Relaxed structures from a DFT study of Al(CH3)3Cl adsorbed on Al-terminated RuAl(100)

They can include metastable forms and reference structures, such as a clean host or a free molecule. Learned potentials proposed many of the starting structures, and made any amorphous part.

A slab (Al49C3ClH9Ru36), relaxed in rev-vdW-DF2 with the first 48 atoms held:
98
Lattice="10.7907 0 0 -4.1503 9.9606 0 0 0 27.5" pbc="T T F"
Al 0 0 6
Al 4.15 0.83 6
Al 8.3 1.66 6
Al 1.66 2.49 6
Al 5.81 3.32 6
Al -0.83 4.15 6
Al 3.32 4.98 6
Al 7.471 5.81 6
Al 0.83 6.64 6
Al 4.98 7.471 6
Al -1.66 8.3 6
Al 2.49 9.131 6
Ru 2.075 0.415 7.496
Ru 6.225 1.245 7.496
Ru -0.415 2.075 7.496
Ru 3.735 2.905 7.496
Ru 7.886 3.735 7.496
Ru 1.245 4.565 7.496
Ru 5.395 5.395 7.496
Ru -1.245 6.225 7.496
Ru 2.905 7.056 7.496
Ru 7.055 7.886 7.496
Ru 0.415 8.716 7.496
Ru 4.565 9.546 7.496
Al 0 0 8.993
Al 4.15 0.83 8.993
Al 8.3 1.66 8.993
Al 1.66 2.49 8.993
Al 5.81 3.32 8.993
Al -0.83 4.15 8.993
Al 3.32 4.98 8.993
Al 7.471 5.81 8.993
Al 0.83 6.64 8.993
Al 4.98 7.471 8.993
Al -1.66 8.3 8.993
Al 2.49 9.131 8.993
Ru 2.075 0.415 10.489
Ru 6.225 1.245 10.489
Ru -0.415 2.075 10.489
Ru 3.735 2.905 10.489
Ru 7.886 3.735 10.489
Ru 1.245 4.565 10.489
Ru 5.395 5.395 10.489
Ru -1.245 6.225 10.489
Ru 2.905 7.056 10.489
Ru 7.055 7.886 10.489
Ru 0.415 8.716 10.489
Ru 4.565 9.546 10.489
Al 4.169 0.835 11.955
Al 8.304 1.627 12.009
Al 1.65 2.492 11.954
Al 5.817 3.318 11.97
Al -0.837 4.138 11.963
Al 3.327 4.995 11.964
Al 7.463 5.81 11.968
Al 0.842 6.643 11.958
Al 4.974 7.502 12.008
Al -1.67 8.293 11.953
Al 2.528 9.139 12.015
Al 6.597 9.951 12.007
Ru 2.078 0.418 13.462
Ru 6.237 1.239 13.539
Ru -0.422 2.06 13.529
Ru 3.73 2.916 13.5
Ru 7.887 3.732 13.53
Ru 1.247 4.562 13.487
Ru 5.395 5.397 13.531
Ru -1.243 6.218 13.499
Ru 2.916 7.071 13.537
Ru 7.048 7.894 13.529
Ru 0.407 8.712 13.492
Ru 4.562 9.546 13.851
Al 4.13 0.836 14.743
Al 1.655 2.485 14.76
Al 5.802 3.307 14.781
Al -0.814 4.141 14.774
Al 3.306 4.992 14.78
Al 7.481 5.822 14.777
Al 0.83 6.629 14.753
Al -1.657 8.305 14.756
Al 0.131 0.024 14.936
Al 8.295 1.743 14.925
Al 5.01 7.393 14.916
Al 2.339 9.105 14.952
Al 4.362 9.508 16.513
C 2.223 9.083 17.119
Cl 0.383 0.08 17.197
H 9.014 2.238 17.225
H 5.854 7.23 17.227
H 1.784 8.076 17.204
H 1.409 9.823 17.188
C 8.311 1.403 17.393
C 4.886 7.73 17.408
H 7.289 1.798 17.496
H 4.093 6.973 17.504
H 2.777 9.212 18.066
H 8.608 1.045 18.4
H 5.028 8.164 18.418

A slab (Al49C3ClH9Ru36), relaxed in rev-vdW-DF2 with the first 48 atoms held:
98
Lattice="10.7907 0 0 -4.1503 9.9606 0 0 0 27.5" pbc="T T F"
Al 0 0 6
Al 4.15 0.83 6
Al 8.3 1.66 6
Al 1.66 2.49 6
Al 5.81 3.32 6
Al -0.83 4.15 6
Al 3.32 4.98 6
Al 7.471 5.81 6
Al 0.83 6.64 6
Al 4.98 7.471 6
Al -1.66 8.3 6
Al 2.49 9.131 6
Ru 2.075 0.415 7.496
Ru 6.225 1.245 7.496
Ru -0.415 2.075 7.496
Ru 3.735 2.905 7.496
Ru 7.886 3.735 7.496
Ru 1.245 4.565 7.496
Ru 5.395 5.395 7.496
Ru -1.245 6.225 7.496
Ru 2.905 7.056 7.496
Ru 7.055 7.886 7.496
Ru 0.415 8.716 7.496
Ru 4.565 9.546 7.496
Al 0 0 8.993
Al 4.15 0.83 8.993
Al 8.3 1.66 8.993
Al 1.66 2.49 8.993
Al 5.81 3.32 8.993
Al -0.83 4.15 8.993
Al 3.32 4.98 8.993
Al 7.471 5.81 8.993
Al 0.83 6.64 8.993
Al 4.98 7.471 8.993
Al -1.66 8.3 8.993
Al 2.49 9.131 8.993
Ru 2.075 0.415 10.489
Ru 6.225 1.245 10.489
Ru -0.415 2.075 10.489
Ru 3.735 2.905 10.489
Ru 7.886 3.735 10.489
Ru 1.245 4.565 10.489
Ru 5.395 5.395 10.489
Ru -1.245 6.225 10.489
Ru 2.905 7.056 10.489
Ru 7.055 7.886 10.489
Ru 0.415 8.716 10.489
Ru 4.565 9.546 10.489
Al 0 0.008 11.971
Al 4.151 0.837 11.972
Al 8.308 1.665 11.974
Al 1.66 2.495 11.989
Al 5.806 3.319 11.975
Al -0.824 4.15 11.98
Al 3.312 4.974 11.979
Al 7.468 5.807 11.969
Al 0.831 6.626 11.973
Al 4.981 7.468 11.966
Al -1.66 8.304 11.968
Al 2.49 9.131 11.966
Ru 2.074 0.425 13.524
Ru 6.232 1.242 13.529
Ru -0.401 2.086 13.547
Ru 3.722 2.908 13.547
Ru 7.887 3.738 13.533
Ru 5.389 5.396 13.531
Ru -1.251 6.227 13.524
Ru 2.908 7.054 13.519
Ru 7.053 7.886 13.521
Ru 0.417 8.714 13.521
Ru 4.565 9.545 13.521
Ru 1.248 4.542 13.574
Al 0.002 0.005 14.785
Al 4.149 0.833 14.786
Al 8.317 1.664 14.793
Al 5.801 3.318 14.792
Al -0.834 4.162 14.835
Al 3.317 4.988 14.833
Al 7.467 5.812 14.795
Al 0.831 6.631 14.776
Al 4.977 7.471 14.795
Al -1.663 8.312 14.787
Al 2.492 9.123 14.794
Al 1.666 2.47 14.961
H -0.792 3.817 17.067
H 3.421 4.645 17.063
Cl 1.735 2.11 17.287
H -0.588 5.589 17.336
H 2.571 6.211 17.343
C -0.497 4.598 17.811
C 2.859 5.255 17.812
Al 1.333 4.15 18.499
H -1.28 4.542 18.587
H 3.609 5.491 18.586
C 1.453 3.541 20.365
H 0.685 2.791 20.611
H 2.434 3.093 20.593
H 1.316 4.381 21.067
